Relaxed point defects in Mg2ZnBN3 (P63/mmc)

Each is one defect in a periodic cell, named by the atoms that it adds and removes. Nearby atoms may have rearranged, and its site needn't be the most stable one. Unless it was free, the lattice is the bulk crystal's, which may come from another functional.

N in place of one Zn atom (B18Mg36N55Zn17, charge -1, atomic moments summing to 1.4 μB), loosely relaxed in r2SCAN:
126
Lattice="10.3328 0 0 5.1664 8.9485 0 0 0 16.4794" pbc="T T T"
B 1.724 2.969 0.019
B 8.609 2.971 0.022
N 5.167 2.958 1.334
N 3.454 5.945 1.321
N 6.87 5.952 1.323
N 10.329 5.963 1.323
N 5.169 8.938 1.259
N 8.596 8.93 1.325
N 12.076 8.931 1.325
N 1.717 2.957 1.357
N 8.613 2.962 1.36
Mg 3.453 1.945 2.015
Mg 6.883 1.944 2.016
Mg 10.33 1.916 2.017
Mg 5.162 4.963 2.024
Mg 8.603 5.001 2.021
Mg 12.054 4.993 2.02
Mg 10.338 7.956 2.029
Mg 6.813 7.971 2.119
Mg 13.862 7.967 2.127
N 10.217 1.11 4.119
N 3.463 1.941 4.116
N 6.885 1.946 4.116
N 10.339 2.425 4.116
Zn 5.173 2.956 4.116
Zn 1.915 3.09 4.115
Zn 8.415 3.118 4.116
N 5.16 4.92 4.116
N 8.608 5.016 4.116
N 12.045 4.988 4.116
Zn 3.452 5.962 4.116
Zn 6.853 5.977 4.116
Zn 10.335 5.992 4.117
N 13.673 7.849 4.116
N 6.978 7.879 4.116
N 10.338 7.963 4.116
Zn 8.595 8.871 4.116
Zn 12.082 8.878 4.116
Mg 6.812 7.972 6.109
Mg 13.862 7.969 6.101
Mg 3.453 1.946 6.214
Mg 6.882 1.945 6.213
Mg 10.33 1.918 6.214
Mg 5.162 4.964 6.204
Mg 8.603 5.002 6.209
Mg 12.054 4.994 6.209
Mg 10.338 7.958 6.199
N 1.717 2.957 6.88
N 5.166 2.96 6.903
N 8.612 2.963 6.877
N 3.453 5.946 6.915
N 6.869 5.953 6.912
N 10.329 5.964 6.914
N 8.595 8.931 6.911
N 12.076 8.932 6.91
N 5.169 8.939 6.977
B 1.724 2.969 8.218
B 5.168 2.971 8.239
B 8.609 2.972 8.215
B 3.451 5.959 8.248
B 6.877 5.963 8.245
B 10.331 5.966 8.249
B 8.599 8.936 8.244
B 12.072 8.936 8.243
B 5.169 8.937 8.304
N 0.002 0 9.644
N 1.725 2.982 9.558
N 5.169 2.982 9.578
N 8.61 2.982 9.556
N 3.446 5.962 9.59
N 6.888 5.963 9.587
N 10.334 5.963 9.588
N 8.609 8.945 9.585
N 12.061 8.945 9.585
Mg 1.729 0.996 10.273
Mg 5.168 0.987 10.259
Mg 8.606 0.995 10.271
Mg 3.444 3.974 10.26
Mg 6.89 3.976 10.259
Mg 10.333 3.97 10.257
Mg 5.165 6.951 10.275
Mg 8.605 6.957 10.264
Mg 12.06 6.957 10.264
Zn 10.331 0.001 12.36
N 1.728 0.996 12.359
N 5.164 0.989 12.36
N 8.599 0.997 12.359
Zn 1.722 2.98 12.36
Zn 5.165 2.978 12.36
Zn 8.609 2.981 12.36
N 3.441 3.97 12.361
N 6.887 3.971 12.361
N 10.33 3.969 12.361
Zn 3.445 5.961 12.361
Zn 6.885 5.962 12.36
Zn 10.331 5.961 12.36
N 5.163 6.951 12.359
N 8.606 6.951 12.36
N 12.052 6.952 12.359
Zn 8.61 8.943 12.36
Zn 12.053 8.944 12.36
Mg 1.727 0.995 14.45
Mg 5.165 6.95 14.446
Mg 5.168 0.986 14.463
Mg 8.607 0.995 14.45
Mg 3.444 3.975 14.464
Mg 6.889 3.976 14.465
Mg 10.333 3.97 14.467
Mg 8.606 6.958 14.458
Mg 12.059 6.958 14.458
N 0.002 -0.001 15.071
N 5.168 2.982 15.138
N 3.445 5.963 15.126
N 6.888 5.964 15.128
N 10.334 5.963 15.128
N 8.608 8.945 15.13
N 12.062 8.945 15.13
N 1.726 2.982 15.158
N 8.609 2.982 15.161
B 5.169 8.937 16.411
B 5.167 2.97 16.477
B 3.451 5.959 16.468
B 6.877 5.963 16.47
B 10.332 5.965 16.467
B 8.599 8.936 16.472
B 12.073 8.936 16.472

N in place of one Zn atom (B18Mg36N55Zn17, charge -3), loosely relaxed in r2SCAN:
126
Lattice="10.3328 0 0 5.1664 8.9485 0 0 0 16.4794" pbc="T T T"
B 8.614 2.969 0.012
B 3.46 5.971 -0.001
B 6.892 5.961 -0.002
N 0.043 0.002 1.279
N 1.755 2.94 1.315
N 5.166 2.963 1.323
N 8.599 2.965 1.342
N 6.888 5.949 1.329
N 10.342 5.926 1.327
N 3.468 5.966 1.328
N 8.63 8.896 1.322
N 12.072 8.926 1.324
Mg 3.457 1.923 2.02
Mg 6.886 1.939 2.047
Mg 8.614 4.945 2.037
Mg 12.077 4.938 2.036
Mg 5.166 4.965 2.03
Mg 10.362 7.909 2.046
Mg 6.834 7.974 2.11
Mg 10.294 1.899 2.205
Mg 13.888 8.053 2.173
N 9.549 1.442 4.118
N 3.501 1.885 4.118
N 6.712 1.929 4.119
N 10.497 2.583 4.117
Zn 1.974 3.037 4.117
Zn 5.109 2.992 4.118
Zn 8.364 3.017 4.117
N 5.158 4.95 4.118
N 8.555 4.95 4.118
N 12.104 4.967 4.117
Zn 10.34 5.868 4.12
Zn 3.451 5.975 4.118
Zn 6.874 5.991 4.117
N 13.607 7.842 4.118
N 6.938 7.909 4.118
N 10.315 7.861 4.117
Zn 8.613 8.836 4.118
Zn 12.024 8.894 4.118
Mg 10.293 1.898 6.03
Mg 6.833 7.974 6.126
Mg 13.887 8.051 6.064
Mg 3.456 1.922 6.217
Mg 6.885 1.938 6.189
Mg 8.614 4.946 6.199
Mg 12.076 4.938 6.199
Mg 5.165 4.965 6.206
Mg 10.362 7.907 6.189
N 1.754 2.94 6.922
N 5.165 2.963 6.914
N 8.598 2.964 6.893
N 6.888 5.948 6.907
N 10.341 5.925 6.911
N 3.466 5.964 6.909
N 8.629 8.895 6.913
N 12.07 8.926 6.914
N 0.041 0.001 6.957
B 1.741 2.956 8.25
B 5.169 2.974 8.246
B 8.614 2.969 8.223
B 10.341 5.94 8.243
B 3.46 5.97 8.238
B 6.892 5.96 8.238
B 8.621 8.916 8.244
B 12.073 8.932 8.243
B 0.024 0 8.281
N 1.732 2.976 9.597
N 5.175 2.98 9.589
N 8.618 2.977 9.57
N 3.452 5.968 9.585
N 6.898 5.964 9.582
N 10.34 5.958 9.585
N 5.175 8.946 9.626
N 8.62 8.94 9.588
N 12.065 8.943 9.589
Mg 1.732 0.99 10.266
Mg 5.175 0.987 10.258
Mg 8.616 0.993 10.261
Mg 3.447 3.978 10.257
Mg 6.9 3.972 10.256
Mg 10.338 3.962 10.255
Mg 5.171 6.954 10.263
Mg 8.616 6.953 10.261
Mg 12.064 6.955 10.257
N 1.732 0.987 12.358
N 5.169 0.988 12.358
N 8.61 0.988 12.358
Zn 1.726 2.977 12.358
Zn 5.17 2.979 12.359
Zn 8.616 2.975 12.358
N 3.448 3.971 12.358
N 6.894 3.97 12.358
N 10.334 3.97 12.358
Zn 3.45 5.959 12.358
Zn 6.89 5.959 12.358
Zn 10.339 5.958 12.359
N 8.614 6.949 12.358
N 5.169 6.952 12.358
N 12.059 6.952 12.357
Zn 5.172 8.945 12.358
Zn 8.616 8.94 12.358
Zn 12.059 8.942 12.358
Mg 1.731 0.991 14.45
Mg 5.175 0.986 14.458
Mg 8.616 0.993 14.456
Mg 3.447 3.978 14.459
Mg 6.899 3.972 14.461
Mg 10.338 3.962 14.461
Mg 5.171 6.953 14.453
Mg 8.617 6.953 14.455
Mg 12.064 6.955 14.458
N 1.732 2.976 15.118
N 5.175 2.98 15.128
N 8.617 2.977 15.144
N 3.452 5.968 15.131
N 6.899 5.965 15.134
N 10.34 5.958 15.132
N 5.175 8.945 15.09
N 8.619 8.94 15.127
N 12.065 8.942 15.128
B 0.025 0.001 16.435
B 1.741 2.956 16.466
B 5.17 2.973 16.471
B 10.341 5.94 16.474
B 8.621 8.917 16.471
B 12.074 8.932 16.474

N in place of one Zn atom (B18Mg36N55Zn17, charge -2, atomic moments summing to 0.7 μB), loosely relaxed in r2SCAN:
126
Lattice="10.3328 0 0 5.1664 8.9485 0 0 0 16.4794" pbc="T T T"
B 8.613 2.97 0.011
N 0.044 0.001 1.274
N 1.741 2.941 1.321
N 5.164 2.957 1.325
N 8.601 2.966 1.343
N 10.34 5.929 1.324
N 3.467 5.963 1.324
N 6.885 5.95 1.327
N 8.634 8.9 1.323
N 12.077 8.927 1.321
Mg 3.448 1.925 2.018
Mg 6.887 1.937 2.041
Mg 12.075 4.949 2.031
Mg 5.165 4.964 2.03
Mg 8.609 4.958 2.034
Mg 10.367 7.914 2.043
Mg 6.834 7.975 2.11
Mg 10.29 1.899 2.166
Mg 13.89 8.037 2.169
N 9.565 1.384 4.117
N 3.485 1.892 4.118
N 6.741 1.941 4.117
N 10.495 2.469 4.118
Zn 1.952 3.041 4.119
Zn 5.112 2.98 4.118
Zn 8.376 3.029 4.118
N 5.16 4.938 4.117
N 8.575 4.958 4.117
N 12.078 4.958 4.117
Zn 10.339 5.896 4.12
Zn 3.441 5.959 4.119
Zn 6.869 5.99 4.118
N 13.616 7.823 4.118
N 6.929 7.911 4.118
N 10.317 7.885 4.117
Zn 8.601 8.839 4.118
Zn 12.043 8.892 4.119
Mg 10.29 1.899 6.068
Mg 6.834 7.974 6.125
Mg 13.887 8.035 6.066
Mg 3.448 1.924 6.216
Mg 6.885 1.936 6.194
Mg 12.074 4.949 6.203
Mg 5.164 4.964 6.203
Mg 8.608 4.958 6.201
Mg 10.366 7.914 6.192
N 1.74 2.94 6.916
N 5.163 2.957 6.911
N 8.6 2.965 6.893
N 6.884 5.949 6.91
N 10.34 5.928 6.912
N 3.466 5.962 6.913
N 8.633 8.899 6.913
N 12.076 8.926 6.917
N 0.043 0.001 6.96
B 1.735 2.956 8.246
B 5.169 2.97 8.244
B 8.613 2.97 8.224
B 10.341 5.944 8.245
B 3.462 5.969 8.243
B 6.889 5.962 8.241
B 8.626 8.919 8.243
B 12.076 8.934 8.246
B 0.028 0 8.285
N 0.013 0 9.629
N 1.731 2.979 9.592
N 5.176 2.981 9.586
N 8.618 2.979 9.57
N 3.455 5.966 9.589
N 6.899 5.965 9.584
N 10.342 5.96 9.586
N 8.625 8.942 9.587
N 12.066 8.945 9.591
Mg 1.738 0.991 10.266
Mg 5.177 0.988 10.259
Mg 8.619 0.992 10.26
Mg 3.449 3.977 10.257
Mg 6.9 3.974 10.255
Mg 10.34 3.965 10.255
Mg 5.173 6.958 10.264
Mg 8.618 6.954 10.26
Mg 12.067 6.955 10.259
N 1.729 0.994 12.358
N 5.169 0.989 12.359
N 8.609 0.995 12.358
Zn 1.726 2.982 12.358
Zn 5.167 2.98 12.358
Zn 8.611 2.98 12.358
N 3.447 3.975 12.359
N 6.89 3.973 12.359
N 10.331 3.969 12.359
Zn 3.447 5.965 12.358
Zn 6.889 5.963 12.358
Zn 10.333 5.959 12.358
N 5.169 6.951 12.359
N 8.612 6.954 12.359
N 12.053 6.953 12.359
Zn 5.17 8.948 12.358
Zn 8.613 8.946 12.358
Zn 12.059 8.945 12.358
Mg 1.737 0.991 14.451
Mg 5.178 0.988 14.459
Mg 8.62 0.992 14.456
Mg 3.449 3.977 14.462
Mg 6.9 3.974 14.464
Mg 10.339 3.964 14.463
Mg 5.174 6.957 14.453
Mg 8.617 6.954 14.457
Mg 12.067 6.956 14.46
N 0.012 0 15.085
N 1.731 2.978 15.124
N 5.176 2.981 15.13
N 8.618 2.979 15.145
N 3.455 5.966 15.127
N 6.899 5.965 15.132
N 10.342 5.959 15.13
N 8.625 8.942 15.128
N 12.066 8.945 15.125
B 0.028 0 16.429
B 1.735 2.957 16.47
B 5.169 2.97 16.472
B 10.341 5.944 16.471
B 3.462 5.969 16.474
B 6.89 5.962 16.475
B 8.626 8.92 16.472
B 12.077 8.934 16.47

N in place of one B atom (B17Mg36N55Zn18, charge +2), loosely relaxed in r2SCAN:
126
Lattice="10.3328 0 0 5.1664 8.9485 0 0 0 16.4794" pbc="T T T"
B 3.435 0 -0.001
B 6.897 0.001 0
B 8.614 2.977 -0.001
B 12.05 2.976 -0.001
B 3.449 5.973 -0.001
B 6.885 5.973 -0.001
B 10.333 5.967 0.005
N 15.492 8.942 1.173
N 3.432 0.002 1.337
N 6.895 0.003 1.337
N 1.718 2.971 1.337
N 5.163 2.981 1.335
N 8.608 2.973 1.337
N 3.45 5.969 1.337
N 6.879 5.968 1.337
N 10.331 5.965 1.346
Mg 8.606 4.969 2.043
Mg 12.059 4.969 2.044
Mg 10.332 7.96 2.044
Mg 3.452 1.994 2.056
Mg 6.878 1.995 2.056
Mg 10.33 2.206 2.132
Mg 5.166 4.96 2.056
Mg 7.074 7.844 2.132
Mg 13.59 7.846 2.132
N 3.45 1.994 4.144
N 6.887 1.996 4.145
N 10.335 1.991 4.146
N 5.17 4.969 4.144
N 8.615 4.975 4.131
N 12.058 4.975 4.131
Zn 10.335 5.969 4.143
N 6.89 7.957 4.146
N 10.336 7.958 4.131
N 13.78 7.957 4.146
Zn 0.001 0.001 4.184
Zn 3.457 0.018 4.188
Zn 6.876 0.02 4.188
Zn 1.742 2.988 4.188
Zn 5.167 2.984 4.165
Zn 8.591 2.989 4.188
Zn 3.454 5.946 4.188
Zn 6.883 5.947 4.188
Mg 3.448 1.992 6.245
Mg 6.883 1.992 6.246
Mg 5.166 4.966 6.246
Mg 8.617 4.976 6.236
Mg 12.048 4.976 6.236
Mg 10.333 7.948 6.236
Mg 6.892 7.951 6.25
Mg 13.772 7.952 6.249
Mg 10.332 1.994 6.25
N 10.331 -0.001 6.901
N 5.164 2.982 6.908
N 8.609 2.985 6.901
N 12.053 2.985 6.901
N 6.889 5.963 6.901
N 10.331 5.965 6.898
N 13.773 5.964 6.901
N 8.611 8.946 6.901
N 12.051 8.947 6.901
B 0 0.001 8.239
B 3.448 0 8.239
B 6.885 0.001 8.239
B 5.166 2.983 8.245
B 8.609 2.987 8.239
B 12.056 2.987 8.239
B 3.443 5.963 8.239
B 6.891 5.963 8.239
B 10.333 5.967 8.235
N 0.002 0.002 9.577
N 3.448 0.003 9.578
N 6.888 0.003 9.578
N 1.726 2.987 9.578
N 5.168 2.984 9.582
N 8.61 2.987 9.577
N 3.446 5.965 9.577
N 6.891 5.965 9.577
N 10.335 5.968 9.572
Mg 1.727 0.998 10.229
Mg 5.167 1.002 10.243
Mg 8.607 0.998 10.229
Mg 3.45 3.974 10.243
Mg 6.882 3.974 10.242
Mg 10.333 3.984 10.233
Mg 5.167 6.956 10.228
Mg 8.616 6.957 10.234
Mg 12.051 6.958 10.234
Zn -0.001 -0.001 12.293
N 1.719 0.992 12.331
N 5.163 0.992 12.348
N 8.609 0.993 12.331
Zn 5.164 2.981 12.335
Zn 8.616 3.002 12.291
Zn 12.045 3.003 12.291
N 3.441 3.975 12.348
N 6.885 3.974 12.348
N 10.329 3.98 12.335
Zn 6.907 5.96 12.292
Zn 10.333 5.966 12.314
Zn 13.757 5.962 12.292
N 5.164 6.959 12.331
N 8.611 6.954 12.335
N 12.05 6.956 12.335
Zn 8.623 8.93 12.291
Zn 12.041 8.932 12.291
Mg 1.906 1.101 14.346
Mg 8.429 1.102 14.347
Mg 5.168 6.75 14.347
Mg 5.167 0.99 14.435
Mg 3.441 3.981 14.435
Mg 6.893 3.98 14.435
Mg 10.333 3.991 14.423
Mg 8.621 6.955 14.423
Mg 12.046 6.956 14.423
N 5.168 2.985 15.135
N 8.621 2.98 15.142
N 12.048 2.98 15.141
N 6.89 5.977 15.141
N 10.335 5.969 15.145
N 13.781 5.978 15.141
N 8.604 8.946 15.141
N 12.067 8.947 15.142
N 0.005 0.002 15.292
B 5.166 2.983 16.476
N 5.165 8.946 16.473

Mg in place of one N atom (B18Mg37N53Zn18, charge +1), relaxed in r2SCAN:
126
Lattice="10.3328 0 0 5.1664 8.9485 0 0 0 16.4794" pbc="T T T"
B 5.138 2.973 0.025
B 6.849 5.968 0.002
B 10.296 5.959 0.003
B 8.573 8.922 0.011
B 13.739 5.986 0.051
N 8.436 3.06 1.107
N 10.3 0.066 1.31
N 12.054 2.998 1.302
N 6.822 5.983 1.343
N 10.276 5.963 1.344
N 12.026 8.934 1.334
N 5.118 2.963 1.371
N 13.728 6.003 1.398
N 8.558 8.914 1.353
Mg 10.195 2.107 1.718
Mg 6.904 1.972 1.939
Mg 3.392 1.935 1.966
Mg 5.137 4.977 1.966
Mg 8.548 4.951 1.987
Mg 11.971 4.972 1.993
Mg 10.302 7.948 2.002
Mg 6.794 7.969 2.037
Mg 13.791 8.05 2.025
Zn 8.856 2.894 3.884
N 7.062 1.939 4.077
N 3.382 1.98 4.1
Zn 5.419 2.838 4.089
Zn 3.318 3.906 4.079
N 5.059 4.904 4.113
N 8.55 4.918 4.101
N 12.024 4.933 4.138
Zn 6.88 5.962 4.119
Zn 10.22 5.959 4.103
Zn 13.788 6.255 4.114
N 6.81 7.929 4.131
N 10.313 7.944 4.117
Zn 8.547 8.848 4.117
Zn 12.018 8.926 4.119
N 13.814 8.124 4.153
Mg 11.519 2.677 4.295
Zn 10.362 0.25 4.374
Mg 3.423 1.903 6.233
Mg 6.955 1.95 6.204
Mg 8.574 4.879 6.196
Mg 6.821 7.914 6.248
Mg 10.296 7.928 6.229
Mg 5.145 4.931 6.259
Mg 11.984 4.991 6.254
Mg 13.756 7.945 6.289
Mg 10.265 1.716 6.587
N 5.157 2.915 6.847
N 11.994 2.949 6.791
N 8.612 2.918 6.945
N 6.863 5.891 6.878
N 10.269 5.938 6.886
N 13.732 5.911 6.879
N 8.566 8.899 6.895
N 12.018 8.921 6.889
N 5.116 8.683 7.185
B 12.033 2.979 8.142
B 5.157 2.936 8.193
B 6.863 5.927 8.219
B 13.752 5.938 8.223
B 10.288 5.951 8.228
B 8.58 8.92 8.236
B 12.024 8.935 8.231
B 8.585 2.962 8.283
B 5.133 8.788 8.509
N 5.149 2.966 9.529
N 12.043 2.975 9.476
N 8.59 2.979 9.613
N 6.869 5.957 9.555
N 10.314 5.963 9.562
N 13.763 5.955 9.557
N 8.591 8.942 9.57
N 12.037 8.942 9.564
N 15.486 8.938 9.83
Mg 3.424 3.961 10.241
Mg 1.737 1.016 10.295
Mg 5.149 0.982 10.26
Mg 8.558 1.002 10.313
Mg 6.863 3.972 10.26
Mg 10.327 3.967 10.253
Mg 5.153 6.891 10.32
Mg 8.584 6.949 10.263
Mg 12.04 6.953 10.261
Zn 5.153 2.976 12.34
N 3.431 3.97 12.344
N 6.86 3.976 12.332
N 10.333 3.976 12.324
Zn 10.322 5.963 12.338
Zn 15.49 8.938 12.295
N 1.723 0.995 12.368
N 5.15 0.989 12.356
N 8.583 0.981 12.36
Zn 8.598 2.981 12.387
Zn 12.048 2.979 12.375
Zn 6.881 5.962 12.368
Zn 13.762 5.959 12.364
N 5.15 6.933 12.39
N 8.597 6.952 12.357
N 12.041 6.95 12.359
Zn 8.603 8.941 12.364
Zn 12.038 8.941 12.367
Mg 1.706 0.979 14.438
Mg 8.598 0.959 14.408
Mg 3.442 3.983 14.45
Mg 6.833 3.989 14.407
Mg 10.337 3.99 14.401
Mg 5.146 0.991 14.455
Mg 8.594 6.949 14.451
Mg 12.037 6.948 14.456
Mg 5.143 6.954 14.461
N 8.595 2.983 14.932
N 12.045 2.984 15.105
N 6.872 5.958 15.146
N 10.316 5.955 15.148
N 12.038 8.94 15.138
N 15.486 8.941 15.12
N 5.149 2.98 15.17
N 13.755 5.962 15.195
N 8.594 8.938 15.155
B 8.5 3.03 16.258
B 1.733 2.996 16.439
B 10.312 0.016 16.451
B 12.033 8.932 16.472

Mg in place of one N atom (B18Mg37N53Zn18, charge +3), loosely relaxed in r2SCAN:
126
Lattice="10.3328 0 0 5.1664 8.9485 0 0 0 16.4794" pbc="T T T"
B 5.188 2.962 0.038
B 8.627 2.972 0.023
B 10.365 5.949 0.008
B 3.461 5.959 0.018
B 6.921 5.958 0.037
B 12.081 8.926 0.008
N 1.764 2.979 1.321
N 5.188 8.911 1.323
N 8.638 8.926 1.338
N 5.185 2.956 1.391
N 8.641 2.96 1.38
N 10.37 5.945 1.356
N 3.46 5.957 1.367
N 6.922 5.958 1.389
N 12.08 8.917 1.355
Mg 10.393 1.952 1.716
Mg 5.167 4.975 1.937
Mg 3.433 1.943 1.961
Mg 6.914 1.927 1.962
Mg 8.672 4.97 1.958
Mg 12.083 4.954 1.984
Mg 10.353 7.934 1.979
Mg 13.803 7.942 1.984
Mg 6.915 7.981 1.964
Zn 6.956 3.928 4.004
Zn 10.325 0.102 4.111
N 3.291 1.923 4.123
N 6.961 2 4.119
Zn 4.898 2.877 4.118
Zn 11.959 2.938 4.114
N 5.236 4.933 4.107
N 8.62 4.901 4.12
N 12.067 4.912 4.119
Zn 3.45 5.974 4.115
Zn 10.39 5.965 4.103
Zn 6.917 6.246 4.12
N 10.344 7.935 4.116
N 13.824 7.983 4.119
N 6.865 8.114 4.122
Zn 8.653 8.918 4.118
Zn 12.063 8.891 4.105
Mg 9.013 2.745 4.383
Mg 12.09 4.953 6.249
Mg 10.363 7.93 6.249
Mg 13.806 7.938 6.249
Mg 3.458 1.943 6.275
Mg 6.876 1.916 6.251
Mg 5.183 4.966 6.272
Mg 8.664 5.008 6.254
Mg 6.928 7.964 6.27
Mg 10.513 1.885 6.581
N 8.714 2.918 6.69
N 5.2 2.961 6.854
N 6.926 5.945 6.852
N 10.371 5.941 6.88
N 3.473 5.95 6.859
N 5.206 8.864 6.947
N 8.645 8.922 6.896
N 12.084 8.919 6.881
N 1.816 2.988 6.952
B 8.663 2.951 8.057
B 5.195 2.964 8.206
B 3.474 5.952 8.208
B 6.922 5.953 8.204
B 10.364 5.95 8.227
B 8.644 8.928 8.242
B 12.08 8.927 8.229
B 1.806 2.996 8.3
B 5.198 8.872 8.295
N 8.643 2.968 9.384
N 5.196 2.97 9.536
N 3.475 5.953 9.539
N 6.918 5.953 9.534
N 1.755 2.973 9.624
N 10.356 5.954 9.558
N 5.196 8.931 9.618
N 8.636 8.938 9.571
N 12.08 8.938 9.559
Mg 6.925 3.959 10.234
Mg 1.761 0.974 10.306
Mg 5.189 0.982 10.271
Mg 8.625 0.991 10.254
Mg 3.489 3.978 10.285
Mg 10.344 3.969 10.257
Mg 5.191 6.926 10.283
Mg 12.083 6.944 10.265
Mg 8.635 6.951 10.271
N 8.62 0.992 12.343
N 6.911 3.964 12.343
N 10.337 3.967 12.344
N 1.735 0.984 12.369
N 5.181 0.99 12.36
Zn 1.741 2.981 12.352
Zn 5.188 2.976 12.355
Zn 8.626 2.975 12.37
N 3.47 3.974 12.366
Zn 3.453 5.963 12.37
Zn 6.909 5.956 12.355
Zn 10.346 5.962 12.351
N 5.182 6.937 12.365
N 8.622 6.948 12.359
N 12.068 6.951 12.356
Zn 5.178 8.935 12.351
Zn 8.628 8.941 12.369
Zn 12.064 8.941 12.353
Mg 1.75 0.98 14.435
Mg 8.627 0.979 14.437
Mg 3.48 3.97 14.449
Mg 10.354 3.973 14.435
Mg 8.634 6.946 14.45
Mg 12.075 6.949 14.449
Mg 5.193 0.985 14.451
Mg 6.906 3.97 14.457
Mg 5.192 6.937 14.45
N 1.748 2.978 15.125
N 5.188 8.935 15.127
N 8.637 8.938 15.142
N 5.194 2.972 15.187
N 8.634 2.973 15.174
N 3.468 5.956 15.167
N 6.916 5.953 15.185
N 10.357 5.951 15.157
N 12.082 8.938 15.157
B 1.768 2.988 16.451
B 5.186 8.908 16.453
B 8.64 8.929 16.471

Mg in place of one N atom (B18Mg37N53Zn18, charge -1, atomic moments summing to 1.2 μB), loosely relaxed in r2SCAN:
126
Lattice="10.3328 0 0 5.1664 8.9485 0 0 0 16.4794" pbc="T T T"
B 5.175 2.995 0.004
B 3.446 5.958 0
B 6.895 5.964 0.002
N 8.608 3.024 1.225
N 1.777 3.056 1.156
N 5.158 8.823 1.156
N 3.429 0.037 1.319
N 6.907 0.036 1.323
N 5.182 2.997 1.339
N 3.441 5.953 1.336
N 6.9 5.958 1.338
N 10.335 6.021 1.328
Mg 10.368 1.922 1.776
Mg 3.407 2.048 2.008
Mg 6.945 2.043 2.032
Mg 5.172 4.983 2.022
Mg 8.623 4.959 2.03
Mg 12.05 4.957 2.022
Mg 6.877 7.966 2.011
Mg 10.333 8.036 1.993
Mg 13.785 7.951 1.993
Zn 1.497 1.856 3.992
Zn 5.175 8.887 4.038
N 3.47 1.969 4.119
N 6.869 1.969 4.11
Zn 5.168 2.972 4.117
Mg 10.338 3.823 4.143
N 5.16 4.958 4.114
N 8.731 5.06 4.121
N 11.93 5.078 4.118
Zn 6.936 5.885 4.121
Zn 13.728 5.897 4.113
Zn 10.314 6.254 4.115
N 6.905 7.863 4.12
N 13.769 7.884 4.097
N 10.334 8.126 4.116
Zn 8.583 8.934 4.119
Zn 12.079 8.94 4.114
Zn 8.843 1.898 4.258
Mg 3.377 2.055 6.2
Mg 6.921 2.056 6.225
Mg 5.159 4.99 6.207
Mg 8.605 4.958 6.216
Mg 12.05 4.981 6.211
Mg 6.868 7.961 6.214
Mg 10.325 8.041 6.24
Mg 13.799 7.983 6.202
Mg 10.289 1.992 6.465
N 3.413 0.043 6.905
N 6.902 0.037 6.904
N 5.142 3.004 6.889
N 6.88 5.967 6.896
N 10.325 6.024 6.902
N 13.771 5.982 6.89
N 12.07 3.056 7.036
N 5.172 8.88 7.024
N 8.518 3.079 7.114
B 3.426 0.029 8.24
B 6.902 0.023 8.24
B 5.158 3 8.225
B 6.887 5.964 8.232
B 10.331 6 8.237
B 13.777 5.976 8.226
B 8.551 3.047 8.438
B 12.079 3.036 8.365
B 5.172 8.898 8.353
N 3.444 0.013 9.579
N 6.897 0.01 9.579
N 5.17 2.995 9.565
N 3.448 5.974 9.566
N 6.893 5.972 9.572
N 10.337 5.979 9.577
N 0.004 0.006 9.687
N 12.06 2.998 9.7
N 8.615 2.995 9.772
Mg 1.73 1.002 10.297
Mg 5.169 1.007 10.253
Mg 8.607 0.987 10.307
Mg 3.462 3.993 10.275
Mg 6.863 3.999 10.293
Mg 10.344 4.009 10.309
Mg 5.17 6.949 10.273
Mg 8.611 6.969 10.255
Mg 12.059 6.968 10.255
N 1.733 0.986 12.349
Zn 8.609 2.986 12.333
N 3.457 3.985 12.348
Zn 13.773 5.966 12.349
N 5.163 6.943 12.347
Zn 3.45 0 12.351
Zn 6.885 0.001 12.358
N 5.166 0.998 12.353
N 8.597 0.987 12.36
Zn 1.725 2.985 12.361
Zn 5.167 2.984 12.358
N 6.873 3.987 12.368
N 10.332 3.995 12.361
Zn 6.892 5.969 12.357
Zn 10.334 5.973 12.358
N 8.61 6.962 12.355
N 12.054 6.962 12.354
Zn 5.167 8.945 12.363
Mg 1.735 0.997 14.402
Mg 8.599 1.006 14.411
Mg 3.467 3.995 14.423
Mg 6.88 3.989 14.441
Mg 10.325 4.003 14.413
Mg 5.168 6.938 14.421
Mg 5.167 1.004 14.452
Mg 8.611 6.97 14.454
Mg 12.061 6.967 14.455
N 0.003 0.004 14.976
N 8.611 2.993 15.038
N 12.059 2.994 14.973
N 3.443 0.012 15.125
N 6.893 0.011 15.128
N 5.168 2.991 15.143
N 3.449 5.97 15.14
N 6.892 5.973 15.141
N 10.336 5.98 15.132
B 1.764 3.036 16.309
B 5.162 8.869 16.309
B 8.597 3.018 16.374
B 3.435 0.025 16.464
B 6.901 0.025 16.467
B 10.335 5.999 16.473
